Relaxed structures from a DFT study of an adlayer of SiH3 on Si-terminated ZrSi2(021) (axes c < a < b)

They can include metastable forms and reference structures, such as a clean host or a free molecule. Learned potentials proposed many of the starting structures, and made any amorphous part.

A slab (H21Si43Zr18), relaxed in rev-vdW-DF2 with the first 30 atoms held:
82
Lattice="9.9472 0 0 -3.7619 9.2084 0 0 0 25" pbc="T T F"
Si 2.498 0.55 6
Si 4.559 3.619 6
Si 6.621 6.689 6
Si 7.399 1.712 6.352
Si -0.487 4.781 6.352
Si 1.575 7.851 6.352
Zr 9.669 0.187 7.045
Zr 1.783 3.256 7.045
Zr 3.845 6.326 7.045
Zr 4.782 1.242 7.301
Zr 6.844 4.311 7.301
Zr -1.041 7.381 7.301
Si -0.833 2.787 7.994
Si 1.229 5.856 7.994
Si 3.291 8.926 7.994
Si 2.007 0.879 8.345
Si 4.068 3.949 8.345
Si 6.13 7.018 8.345
Si 5.917 2.707 9.291
Si -1.969 5.777 9.291
Si 0.093 8.846 9.291
Si 8.756 0.8 9.642
Si 0.871 3.869 9.642
Si 2.932 6.939 9.642
Zr 3.141 2.345 10.335
Zr 5.202 5.414 10.335
Zr -2.683 8.484 10.335
Zr 6.14 0.33 10.591
Zr 8.202 3.4 10.591
Zr 0.316 6.469 10.591
Si 4.636 8.023 11.249
Si 0.497 1.894 11.255
Si 2.565 4.965 11.255
Si 5.481 3.025 11.64
Si -0.381 9.14 11.64
Si -2.407 6.08 11.668
Si 7.313 1.771 12.558
Si -0.597 4.848 12.595
Si 1.476 7.897 12.555
Si 2.246 2.964 12.945
Si 4.337 6.014 12.993
Si -3.527 9.092 13.002
Zr 4.61 1.368 13.539
Zr 6.693 4.444 13.737
Zr -1.198 7.507 13.692
Zr 3.748 8.659 13.808
Zr -0.41 2.475 13.871
Zr 1.68 5.564 13.867
Si 1.997 0.986 14.316
Si 4.018 3.929 14.32
Si 6.068 7.103 14.376
Si 1.36 8.124 14.913
Si 6.997 1.94 14.995
Si -0.674 4.924 15.28
H 5.89 4.605 15.586
H -1.578 7.727 15.793
H 3.972 8.768 15.92
H -0.46 2.117 15.969
H 2.007 5.581 15.994
Si 0.793 1.233 16.265
Si 2.906 4.34 16.289
Si 4.842 7.539 16.314
Si 7.217 4.931 16.431
H 3.878 6.439 16.538
Si -0.272 8.213 16.506
H -3.527 9.085 16.471
H 1.928 3.265 16.57
H 3.144 0.324 17.11
H 6.877 6.203 17.138
Si 6.358 1.558 17.263
H 5.917 0.129 17.407
H 7.154 3.858 17.47
H 1.272 1.684 17.597
H 3.633 4.629 17.559
H -0.079 7.236 17.616
H 5.212 2.411 17.72
H 5.323 7.908 17.676
Si -0.303 4.725 17.79
H 1.072 5.243 18.081
H 7.509 1.737 18.208
H -0.354 3.281 18.168
H -1.219 5.455 18.725

A slab (H21Si43Zr18), relaxed in rev-vdW-DF2 with the first 30 atoms held:
82
Lattice="9.9472 0 0 -3.7619 9.2084 0 0 0 25" pbc="T T F"
Si 2.498 0.55 6
Si 4.559 3.619 6
Si 6.621 6.689 6
Si 7.399 1.712 6.352
Si -0.487 4.781 6.352
Si 1.575 7.851 6.352
Zr 9.669 0.187 7.045
Zr 1.783 3.256 7.045
Zr 3.845 6.326 7.045
Zr 4.782 1.242 7.301
Zr 6.844 4.311 7.301
Zr -1.041 7.381 7.301
Si -0.833 2.787 7.994
Si 1.229 5.856 7.994
Si 3.291 8.926 7.994
Si 2.007 0.879 8.345
Si 4.068 3.949 8.345
Si 6.13 7.018 8.345
Si 5.917 2.707 9.291
Si -1.969 5.777 9.291
Si 0.093 8.846 9.291
Si 8.756 0.8 9.642
Si 0.871 3.869 9.642
Si 2.932 6.939 9.642
Zr 3.141 2.345 10.335
Zr 5.202 5.414 10.335
Zr -2.683 8.484 10.335
Zr 6.14 0.33 10.591
Zr 8.202 3.4 10.591
Zr 0.316 6.469 10.591
Si 0.51 1.886 11.248
Si 2.564 4.964 11.246
Si 4.624 8.032 11.248
Si -2.422 6.092 11.644
Si 5.449 3.012 11.651
Si -0.352 9.157 11.656
Si 7.291 1.76 12.564
Si -0.597 4.83 12.559
Si 1.447 7.925 12.59
Si 2.268 2.931 12.984
Si 4.305 6.001 12.955
Si -3.555 9.081 12.981
Zr 6.671 4.438 13.623
Zr 4.616 1.364 13.689
Zr -1.194 7.534 13.691
Zr -0.393 2.488 13.824
Zr 1.67 5.557 13.839
Zr 3.735 8.617 13.844
Si 4.018 4.006 14.325
Si 6.059 7.035 14.293
Si 1.936 0.95 14.374
Si 7.156 1.923 14.94
Si -0.732 5.037 14.937
Si 1.444 8 15.278
H -1.891 7.659 15.587
H 6.26 4.525 15.675
H 4.165 1.539 15.755
H -0.296 2.489 15.97
H 1.759 5.382 15.956
H 4.05 8.734 15.973
Si 1.125 1.953 16.309
Si 3.229 4.963 16.268
Si 5.397 8.019 16.263
Si -0.581 7.954 16.433
Si 5.483 1.935 16.508
H 1.934 3.179 16.503
Si 7.564 4.786 16.498
H 3.934 6.26 16.453
H -3.623 9.161 16.464
H 5.134 3.228 17.164
H -0.928 9.205 17.17
H 7.132 5.963 17.313
H 7.74 3.599 17.394
H -0.601 6.815 17.407
H 5.602 0.931 17.599
H 3.17 4.34 17.618
H 5.251 7.367 17.591
H 0.945 1.387 17.677
Si 1.857 7.772 17.816
H 1.84 6.318 18.177
H 3.2 8.326 18.165
H 0.881 8.426 18.747

A slab (H24Si44Zr18), relaxed in rev-vdW-DF2 with the first 30 atoms held:
86
Lattice="9.9472 0 0 -3.7619 9.2084 0 0 0 25" pbc="T T F"
Si 2.498 0.55 6
Si 4.559 3.619 6
Si 6.621 6.689 6
Si 7.399 1.712 6.352
Si -0.487 4.781 6.352
Si 1.575 7.851 6.352
Zr 9.669 0.187 7.045
Zr 1.783 3.256 7.045
Zr 3.845 6.326 7.045
Zr 4.782 1.242 7.301
Zr 6.844 4.311 7.301
Zr -1.041 7.381 7.301
Si -0.833 2.787 7.994
Si 1.229 5.856 7.994
Si 3.291 8.926 7.994
Si 2.007 0.879 8.345
Si 4.068 3.949 8.345
Si 6.13 7.018 8.345
Si 5.917 2.707 9.291
Si -1.969 5.777 9.291
Si 0.093 8.846 9.291
Si 8.756 0.8 9.642
Si 0.871 3.869 9.642
Si 2.932 6.939 9.642
Zr 3.141 2.345 10.335
Zr 5.202 5.414 10.335
Zr -2.683 8.484 10.335
Zr 6.14 0.33 10.591
Zr 8.202 3.4 10.591
Zr 0.316 6.469 10.591
Si 0.504 1.893 11.242
Si 2.565 4.961 11.246
Si 4.618 8.038 11.249
Si -2.425 6.086 11.64
Si 5.466 3.001 11.658
Si -0.336 9.153 11.655
Si 7.277 1.78 12.591
Si -0.595 4.841 12.57
Si 1.459 7.91 12.585
Si 4.309 6.026 12.95
Si -3.579 9.118 12.944
Si 2.282 2.949 12.973
Zr 6.669 4.439 13.647
Zr -1.205 7.535 13.675
Zr 4.652 1.357 13.759
Zr -0.4 2.513 13.84
Zr 1.668 5.547 13.852
Zr 3.71 8.627 13.871
Si 1.94 0.946 14.316
Si 4.039 4.025 14.309
Si 6.069 7.089 14.251
Si -0.773 5.029 14.954
Si 7.243 1.852 15.274
Si 1.346 7.95 15.258
H -2.012 7.694 15.518
H 3.878 1.553 15.612
H 6.164 4.52 15.665
H -0.059 2.649 15.928
H 1.705 5.282 15.948
H 3.897 8.496 15.961
Si 4.983 7.41 16.246
Si 0.79 1.386 16.272
Si 2.884 4.322 16.275
H 9.749 0.29 16.45
Si -0.695 7.948 16.398
Si 5.212 1.842 16.451
H 2.216 3.021 16.512
Si 7.443 4.979 16.453
H 4.235 6.154 16.477
H 2.762 0.005 17.13
H 4.899 3.132 17.14
H 6.966 6.248 17.07
H -0.821 6.841 17.401
H 5.151 0.785 17.502
H 1.31 1.663 17.639
H 7.548 4.018 17.58
H 3.348 4.778 17.612
H 5.549 7.839 17.553
Si 7.695 1.711 17.798
Si 1.596 7.454 17.794
H -0.948 2.384 18.082
H 1.295 6.026 18.11
H 3.049 7.686 18.055
H 7.828 0.277 18.182
H 6.704 2.307 18.753
H 0.851 8.287 18.794

A slab (H24Si44Zr18), relaxed in rev-vdW-DF2 with the first 30 atoms held:
86
Lattice="9.9472 0 0 -3.7619 9.2084 0 0 0 25" pbc="T T F"
Si 2.498 0.55 6
Si 4.559 3.619 6
Si 6.621 6.689 6
Si 7.399 1.712 6.352
Si -0.487 4.781 6.352
Si 1.575 7.851 6.352
Zr 9.669 0.187 7.045
Zr 1.783 3.256 7.045
Zr 3.845 6.326 7.045
Zr 4.782 1.242 7.301
Zr 6.844 4.311 7.301
Zr -1.041 7.381 7.301
Si -0.833 2.787 7.994
Si 1.229 5.856 7.994
Si 3.291 8.926 7.994
Si 2.007 0.879 8.345
Si 4.068 3.949 8.345
Si 6.13 7.018 8.345
Si 5.917 2.707 9.291
Si -1.969 5.777 9.291
Si 0.093 8.846 9.291
Si 8.756 0.8 9.642
Si 0.871 3.869 9.642
Si 2.932 6.939 9.642
Zr 3.141 2.345 10.335
Zr 5.202 5.414 10.335
Zr -2.683 8.484 10.335
Zr 6.14 0.33 10.591
Zr 8.202 3.4 10.591
Zr 0.316 6.469 10.591
Si 4.633 8.036 11.247
Si 0.51 1.892 11.264
Si 2.569 4.958 11.254
Si 5.442 2.999 11.649
Si -2.428 6.101 11.628
Si -0.354 9.162 11.669
Si 7.292 1.771 12.572
Si -0.593 4.869 12.552
Si 1.46 7.928 12.605
Si 2.283 2.916 13.042
Si 4.332 6.034 12.967
Si -3.546 9.076 13.012
Zr 6.682 4.433 13.552
Zr 4.616 1.358 13.727
Zr -1.218 7.469 13.673
Zr 1.684 5.568 13.819
Zr 3.73 8.621 13.829
Zr -0.376 2.503 13.859
Si 4.048 4.05 14.333
Si 1.95 0.886 14.45
Si 6.106 7.04 14.393
Si 7.185 1.935 14.936
Si -0.851 5.028 14.883
Si 1.203 8.027 15.109
H 4.273 1.625 15.877
H 1.684 5.371 15.946
H 3.88 8.598 15.914
H -0.149 2.554 16.017
Si 2.809 4.347 16.266
Si 4.838 7.423 16.289
Si 0.722 1.312 16.39
H 2.105 3.054 16.424
H 3.922 6.284 16.52
Si -1.637 7.069 16.469
H 9.624 0.291 16.612
Si 5.578 2.169 16.55
H 7.195 6.161 16.942
H 5.296 3.546 17.044
H -1.928 8.36 17.222
H -0.494 6.514 17.287
H 8.193 3.65 17.473
Si 1.456 7.887 17.527
H 3.3 4.717 17.62
H 5.379 7.812 17.617
H 5.78 1.281 17.727
H 1.317 1.646 17.714
H 2.792 8.476 17.872
H 1.532 6.483 18.032
H 0.434 8.648 18.309
Si -1.47 3.82 18.933
H -0.038 4.222 19.087
H 5.654 5.246 19.269
H 8.288 2.485 19.587
H -2.456 6.795 19.648
Si 7.014 5.399 19.873
H 6.902 5.165 21.345

A slab (H24Si44Zr18), relaxed in rev-vdW-DF2 with the first 30 atoms held:
86
Lattice="9.9472 0 0 -3.7619 9.2084 0 0 0 25" pbc="T T F"
Si 2.498 0.55 6
Si 4.559 3.619 6
Si 6.621 6.689 6
Si 7.399 1.712 6.352
Si -0.487 4.781 6.352
Si 1.575 7.851 6.352
Zr 9.669 0.187 7.045
Zr 1.783 3.256 7.045
Zr 3.845 6.326 7.045
Zr 4.782 1.242 7.301
Zr 6.844 4.311 7.301
Zr -1.041 7.381 7.301
Si -0.833 2.787 7.994
Si 1.229 5.856 7.994
Si 3.291 8.926 7.994
Si 2.007 0.879 8.345
Si 4.068 3.949 8.345
Si 6.13 7.018 8.345
Si 5.917 2.707 9.291
Si -1.969 5.777 9.291
Si 0.093 8.846 9.291
Si 8.756 0.8 9.642
Si 0.871 3.869 9.642
Si 2.932 6.939 9.642
Zr 3.141 2.345 10.335
Zr 5.202 5.414 10.335
Zr -2.683 8.484 10.335
Zr 6.14 0.33 10.591
Zr 8.202 3.4 10.591
Zr 0.316 6.469 10.591
Si 2.565 4.958 11.249
Si 0.499 1.897 11.254
Si 4.622 8.029 11.253
Si -2.424 6.063 11.648
Si -0.354 9.158 11.635
Si 5.494 3.009 11.658
Si 7.296 1.766 12.586
Si -0.605 4.841 12.586
Si 1.478 7.914 12.571
Si 2.248 2.952 12.97
Si 4.354 6.032 12.984
Si -3.574 9.098 12.951
Zr -1.21 7.494 13.567
Zr 4.624 1.385 13.683
Zr 6.721 4.43 13.753
Zr -0.398 2.494 13.875
Zr 1.659 5.594 13.853
Zr 3.708 8.608 13.871
Si 1.963 0.881 14.306
Si 4.005 4.018 14.306
Si 6.121 7.117 14.322
Si 1.174 8.09 14.993
Si 7.216 1.826 15.247
Si -0.677 4.997 15.213
H 3.834 1.543 15.528
H 5.965 4.654 15.601
H 2.023 5.723 15.916
H -0.177 2.426 15.959
H 3.677 8.262 15.953
Si 0.834 1.27 16.267
Si 2.859 4.452 16.269
Si 4.925 7.38 16.273
Si 5.172 1.87 16.36
H 1.878 3.347 16.429
H -0.016 0.087 16.53
Si 7.289 4.95 16.451
H 4.333 6.037 16.482
H 4.83 3.108 17.12
H 6.933 6.223 17.142
H -0.997 7.114 17.102
Si 0.039 8.194 17.086
H 2.999 0.228 17.273
H 5.166 0.773 17.373
H 7.224 3.873 17.481
H 1.428 1.693 17.562
H 3.344 4.74 17.647
H 5.365 7.835 17.617
Si 7.46 1.43 17.789
Si -0.212 4.901 17.752
H 1.041 5.688 17.945
H 8.883 1.774 18.09
H 0.082 3.487 18.116
H 3.49 9.193 18.095
H 0.901 7.998 18.296
H 6.636 2.206 18.771
H -1.187 5.411 18.77

A slab (H24Si44Zr18), relaxed in rev-vdW-DF2 with the first 30 atoms held:
86
Lattice="9.9472 0 0 -3.7619 9.2084 0 0 0 25" pbc="T T F"
Si 2.498 0.55 6
Si 4.559 3.619 6
Si 6.621 6.689 6
Si 7.399 1.712 6.352
Si -0.487 4.781 6.352
Si 1.575 7.851 6.352
Zr 9.669 0.187 7.045
Zr 1.783 3.256 7.045
Zr 3.845 6.326 7.045
Zr 4.782 1.242 7.301
Zr 6.844 4.311 7.301
Zr -1.041 7.381 7.301
Si -0.833 2.787 7.994
Si 1.229 5.856 7.994
Si 3.291 8.926 7.994
Si 2.007 0.879 8.345
Si 4.068 3.949 8.345
Si 6.13 7.018 8.345
Si 5.917 2.707 9.291
Si -1.969 5.777 9.291
Si 0.093 8.846 9.291
Si 8.756 0.8 9.642
Si 0.871 3.869 9.642
Si 2.932 6.939 9.642
Zr 3.141 2.345 10.335
Zr 5.202 5.414 10.335
Zr -2.683 8.484 10.335
Zr 6.14 0.33 10.591
Zr 8.202 3.4 10.591
Zr 0.316 6.469 10.591
Si 0.517 1.893 11.25
Si 2.581 4.948 11.241
Si 4.645 8.038 11.267
Si -2.441 6.092 11.648
Si 5.46 3.021 11.65
Si -0.35 9.143 11.659
Si 1.548 7.888 12.52
Si 7.272 1.801 12.578
Si -0.615 4.866 12.562
Si 2.154 2.918 12.899
Si 4.239 6.036 12.922
Si -3.649 9.082 12.885
Zr 4.56 1.4 13.693
Zr 6.639 4.5 13.724
Zr -1.294 7.527 13.672
Zr -0.43 2.529 13.825
Zr 1.633 5.55 13.773
Zr 3.702 8.673 13.858
Si 3.968 4.006 14.348
Si 5.988 7.206 14.373
Si 1.86 0.932 14.508
Si 1.079 8.071 14.862
Si 7.047 1.968 15.089
Si -0.83 4.994 15.072
H 4.965 1.518 15.694
H 6.952 4.752 15.701
H -1.124 7.543 15.724
H 1.713 5.667 15.818
H -0.435 2.686 15.889
H 4.019 8.337 15.914
Si 5.375 4.785 16.128
Si 2.552 4.401 16.184
Si -2.616 7.554 16.241
Si 0.325 1.348 16.287
Si 3.493 1.258 16.285
H 1.647 3.241 16.258
H 9.261 0.301 16.527
Si 2.605 8.153 16.555
H 4.927 6.08 16.72
H 7.255 6.299 17.053
H -0.216 9.203 17.082
H 5.353 3.795 17.235
H 3.462 2.352 17.306
H -2.501 8.598 17.309
Si -0.448 5.375 17.449
H 2.816 6.953 17.407
H 6.126 0.093 17.472
Si 7.176 2.204 17.516
H 3.028 4.757 17.549
H 0.206 6.73 17.506
H 0.924 1.746 17.598
H 7.744 3.568 17.739
H 0.585 4.381 17.895
H 8.153 1.255 18.141
H 5.937 2.098 18.346
H -1.465 5.369 18.54

A slab (H27Si45Zr18), relaxed in rev-vdW-DF2 with the first 30 atoms held:
90
Lattice="9.9472 0 0 -3.7619 9.2084 0 0 0 25" pbc="T T F"
Si 2.498 0.55 6
Si 4.559 3.619 6
Si 6.621 6.689 6
Si 7.399 1.712 6.352
Si -0.487 4.781 6.352
Si 1.575 7.851 6.352
Zr 9.669 0.187 7.045
Zr 1.783 3.256 7.045
Zr 3.845 6.326 7.045
Zr 4.782 1.242 7.301
Zr 6.844 4.311 7.301
Zr -1.041 7.381 7.301
Si -0.833 2.787 7.994
Si 1.229 5.856 7.994
Si 3.291 8.926 7.994
Si 2.007 0.879 8.345
Si 4.068 3.949 8.345
Si 6.13 7.018 8.345
Si 5.917 2.707 9.291
Si -1.969 5.777 9.291
Si 0.093 8.846 9.291
Si 8.756 0.8 9.642
Si 0.871 3.869 9.642
Si 2.932 6.939 9.642
Zr 3.141 2.345 10.335
Zr 5.202 5.414 10.335
Zr -2.683 8.484 10.335
Zr 6.14 0.33 10.591
Zr 8.202 3.4 10.591
Zr 0.316 6.469 10.591
Si 0.497 1.897 11.24
Si 2.559 4.966 11.24
Si 4.621 8.036 11.24
Si 5.483 3.003 11.657
Si -2.403 6.073 11.657
Si -0.34 9.142 11.657
Si 7.281 1.776 12.594
Si -0.603 4.845 12.593
Si 1.459 7.913 12.593
Si 2.243 2.971 12.934
Si 4.305 6.04 12.934
Si -3.579 9.11 12.934
Zr 4.639 1.368 13.727
Zr 6.7 4.438 13.728
Zr -1.185 7.508 13.727
Zr -0.418 2.495 13.87
Zr 1.645 5.564 13.872
Zr 3.707 8.633 13.871
Si 1.955 0.963 14.244
Si 4.016 4.032 14.245
Si 6.079 7.103 14.244
Si 7.164 1.845 15.293
Si -0.724 4.915 15.289
Si 1.342 7.983 15.291
H 3.79 1.598 15.533
H 5.849 4.67 15.531
H -2.033 7.738 15.532
H -0.263 2.325 15.941
H 1.796 5.389 15.941
H 3.857 8.458 15.941
Si 0.839 1.262 16.235
Si 2.902 4.33 16.237
Si 4.963 7.398 16.236
Si 5.089 1.911 16.409
H 2.197 3.027 16.378
Si 7.148 4.98 16.409
H 4.257 6.097 16.378
Si -0.734 8.049 16.409
H -3.631 9.17 16.372
H 2.783 0.18 17.02
H 4.842 3.25 17.02
H 6.906 6.321 17.017
H 4.884 0.961 17.536
H 6.938 4.033 17.537
H -0.942 7.101 17.536
H 1.262 1.678 17.601
H 3.323 4.749 17.602
H 5.389 7.819 17.599
Si 7.495 1.326 17.741
Si -0.396 4.397 17.74
Si 1.67 7.465 17.741
H 6.874 0.015 18.029
H 8.943 1.075 18.005
H -1.02 3.087 18.024
H 1.051 4.141 17.999
H 1.048 6.154 18.024
H 3.117 7.213 18.006
H 6.938 2.259 18.772
H -0.95 5.328 18.774
H 1.111 8.396 18.773

A slab (H27Si45Zr18), relaxed in rev-vdW-DF2 with the first 30 atoms held:
90
Lattice="9.9472 0 0 -3.7619 9.2084 0 0 0 25" pbc="T T F"
Si 2.498 0.55 6
Si 4.559 3.619 6
Si 6.621 6.689 6
Si 7.399 1.712 6.352
Si -0.487 4.781 6.352
Si 1.575 7.851 6.352
Zr 9.669 0.187 7.045
Zr 1.783 3.256 7.045
Zr 3.845 6.326 7.045
Zr 4.782 1.242 7.301
Zr 6.844 4.311 7.301
Zr -1.041 7.381 7.301
Si -0.833 2.787 7.994
Si 1.229 5.856 7.994
Si 3.291 8.926 7.994
Si 2.007 0.879 8.345
Si 4.068 3.949 8.345
Si 6.13 7.018 8.345
Si 5.917 2.707 9.291
Si -1.969 5.777 9.291
Si 0.093 8.846 9.291
Si 8.756 0.8 9.642
Si 0.871 3.869 9.642
Si 2.932 6.939 9.642
Zr 3.141 2.345 10.335
Zr 5.202 5.414 10.335
Zr -2.683 8.484 10.335
Zr 6.14 0.33 10.591
Zr 8.202 3.4 10.591
Zr 0.316 6.469 10.591
Si 4.625 8.035 11.239
Si 0.498 1.901 11.254
Si 2.562 4.956 11.255
Si 5.474 3.009 11.653
Si -2.416 6.085 11.66
Si -0.342 9.133 11.651
Si 7.244 1.803 12.631
Si -0.603 4.866 12.585
Si 1.484 7.898 12.591
Si -3.579 9.12 12.938
Si 2.234 2.939 12.975
Si 4.343 6.04 12.963
Zr 4.612 1.343 13.701
Zr 6.698 4.445 13.728
Zr -1.184 7.523 13.701
Zr 3.717 8.621 13.833
Zr -0.438 2.523 13.867
Zr 1.658 5.561 13.859
Si 1.915 0.899 14.348
Si 4.026 4.005 14.263
Si 6.118 7.144 14.311
Si 1.223 8.04 15.115
Si -0.786 5.03 15.263
Si 7.274 1.784 15.407
H 3.829 1.501 15.536
H 5.83 4.643 15.511
H -0.042 2.611 15.875
H 1.827 5.362 15.931
H 3.683 8.329 15.869
Si 4.881 7.399 16.235
H 9.411 0.398 16.325
Si 0.675 1.259 16.281
Si 2.904 4.288 16.258
Si 5.131 1.842 16.389
H 2.21 2.981 16.402
Si 7.103 4.976 16.43
H 4.291 6.046 16.396
Si -1.34 8.146 16.422
H 3.116 0.161 16.957
H 4.801 3.152 17.032
H 6.786 6.294 17.045
H -2.717 8.488 16.967
H 5.035 0.852 17.488
H 6.883 3.997 17.525
H -1.003 7.136 17.478
Si 1.464 7.517 17.485
H 1.147 1.637 17.635
H 3.339 4.724 17.611
H 0.846 6.177 17.647
H 5.281 7.9 17.574
Si -0.422 4.471 17.71
H 2.905 7.208 17.739
Si 7.577 1.314 17.946
H -1.08 3.149 17.866
H 1.015 4.144 17.947
H 3.216 9.183 18.176
H 8.944 1.19 18.541
H 0.972 8.346 18.624
H 6.789 2.274 18.786
H -0.973 5.334 18.8

A slab (H27Si45Zr18), relaxed in rev-vdW-DF2 with the first 30 atoms held:
90
Lattice="9.9472 0 0 -3.7619 9.2084 0 0 0 25" pbc="T T F"
Si 2.498 0.55 6
Si 4.559 3.619 6
Si 6.621 6.689 6
Si 7.399 1.712 6.352
Si -0.487 4.781 6.352
Si 1.575 7.851 6.352
Zr 9.669 0.187 7.045
Zr 1.783 3.256 7.045
Zr 3.845 6.326 7.045
Zr 4.782 1.242 7.301
Zr 6.844 4.311 7.301
Zr -1.041 7.381 7.301
Si -0.833 2.787 7.994
Si 1.229 5.856 7.994
Si 3.291 8.926 7.994
Si 2.007 0.879 8.345
Si 4.068 3.949 8.345
Si 6.13 7.018 8.345
Si 5.917 2.707 9.291
Si -1.969 5.777 9.291
Si 0.093 8.846 9.291
Si 8.756 0.8 9.642
Si 0.871 3.869 9.642
Si 2.932 6.939 9.642
Zr 3.141 2.345 10.335
Zr 5.202 5.414 10.335
Zr -2.683 8.484 10.335
Zr 6.14 0.33 10.591
Zr 8.202 3.4 10.591
Zr 0.316 6.469 10.591
Si 0.508 1.891 11.239
Si 2.575 4.95 11.26
Si 4.616 8.03 11.261
Si -2.438 6.086 11.637
Si -0.359 9.158 11.646
Si 5.474 3.009 11.661
Si 7.3 1.775 12.573
Si -0.605 4.867 12.557
Si 1.429 7.933 12.614
Si 2.213 2.942 12.904
Si 4.276 6.085 12.9
Si -3.586 9.108 12.96
Zr 4.596 1.371 13.7
Zr 6.632 4.455 13.746
Zr -1.223 7.521 13.679
Zr -0.412 2.505 13.799
Zr 1.68 5.564 13.858
Zr 3.692 8.665 13.88
Si 6.039 7.078 14.311
Si 1.936 0.968 14.351
Si 3.961 3.98 14.445
Si -0.844 4.988 14.903
Si 7.075 2.033 15.069
H 5.317 4.622 15.234
Si 1.355 8.018 15.328
H -2.089 7.569 15.48
H 4.63 0.8 15.648
H -0.481 2.288 15.907
H 1.727 5.737 15.927
H 3.917 8.569 15.99
Si 4.125 2.26 16.225
Si 0.664 1.28 16.258
Si 2.537 4.42 16.305
Si 4.903 7.402 16.299
H 1.489 3.379 16.397
Si -0.763 7.762 16.384
H 6.153 9.19 16.403
H 4.024 6.211 16.477
Si 7.165 4.833 16.643
H 7.15 6.326 16.898
H 5.169 2.929 17.035
H 3.142 1.794 17.242
H -1.211 8.936 17.194
H -0.601 6.634 17.334
H 5.829 0.624 17.399
Si 6.982 1.582 17.426
H 5.939 4.509 17.467
H 1.084 1.707 17.62
H 5.434 7.747 17.643
H 3.091 4.704 17.657
H 0.293 4.643 17.828
H 8.209 0.836 17.85
Si 1.699 7.717 17.878
H 1.47 6.288 18.242
Si -1.093 4.307 18.259
H 3.119 7.985 18.258
H 6.627 2.513 18.537
H -1.002 2.914 18.787
H 0.802 8.527 18.761
H -1.443 5.21 19.405

A slab (H27Si45Zr18), relaxed in rev-vdW-DF2 with the first 30 atoms held:
90
Lattice="9.9472 0 0 -3.7619 9.2084 0 0 0 25" pbc="T T F"
Si 2.498 0.55 6
Si 4.559 3.619 6
Si 6.621 6.689 6
Si 7.399 1.712 6.352
Si -0.487 4.781 6.352
Si 1.575 7.851 6.352
Zr 9.669 0.187 7.045
Zr 1.783 3.256 7.045
Zr 3.845 6.326 7.045
Zr 4.782 1.242 7.301
Zr 6.844 4.311 7.301
Zr -1.041 7.381 7.301
Si -0.833 2.787 7.994
Si 1.229 5.856 7.994
Si 3.291 8.926 7.994
Si 2.007 0.879 8.345
Si 4.068 3.949 8.345
Si 6.13 7.018 8.345
Si 5.917 2.707 9.291
Si -1.969 5.777 9.291
Si 0.093 8.846 9.291
Si 8.756 0.8 9.642
Si 0.871 3.869 9.642
Si 2.932 6.939 9.642
Zr 3.141 2.345 10.335
Zr 5.202 5.414 10.335
Zr -2.683 8.484 10.335
Zr 6.14 0.33 10.591
Zr 8.202 3.4 10.591
Zr 0.316 6.469 10.591
Si 0.507 1.895 11.242
Si 2.574 4.964 11.268
Si 4.623 8.023 11.255
Si -2.428 6.093 11.635
Si -0.349 9.156 11.649
Si 5.462 2.999 11.653
Si 7.319 1.757 12.549
Si -0.619 4.862 12.593
Si 1.431 7.933 12.626
Si 2.208 2.954 12.913
Si 4.28 6.061 12.908
Si -3.564 9.098 12.977
Zr 6.592 4.44 13.609
Zr 4.613 1.382 13.711
Zr -1.207 7.52 13.672
Zr -0.407 2.511 13.817
Zr 1.654 5.55 13.891
Zr 3.712 8.662 13.863
Si 1.964 0.979 14.335
Si 6.069 7.048 14.296
Si 3.95 3.994 14.45
Si 7.077 2.019 15.018
Si -0.877 4.989 15.026
H 5.296 4.623 15.197
Si 1.492 8.047 15.372
H -1.936 7.61 15.532
H 4.66 0.94 15.716
H -0.423 2.297 15.918
H 1.747 5.823 15.928
H 4.01 8.629 15.95
Si 0.706 1.273 16.252
Si 4.193 2.383 16.277
Si 2.477 4.455 16.345
Si 4.932 7.409 16.267
Si -0.611 7.89 16.37
H -3.706 9.161 16.39
H 4.002 6.27 16.463
H 1.377 3.552 16.758
H 6.557 4.393 16.945
H 5.251 3.09 17.05
Si 7.833 5.152 17.095
H -1.067 9.051 17.191
H 3.213 1.928 17.306
H -2.617 6.551 17.299
H -0.396 6.763 17.324
Si 7.154 1.642 17.378
H 1.137 1.692 17.612
H 3.237 4.796 17.579
H 5.485 7.739 17.606
H 5.945 0.813 17.672
H 8.366 0.844 17.745
Si 1.84 7.722 17.901
H 1.608 6.283 18.241
H 3.237 8.02 18.344
H 7.096 2.744 18.378
H 0.904 8.504 18.77
H -0.24 3.362 19.043
Si -1.108 4.572 19.158
H -0.275 5.703 19.665
H 7.762 4.298 20.159
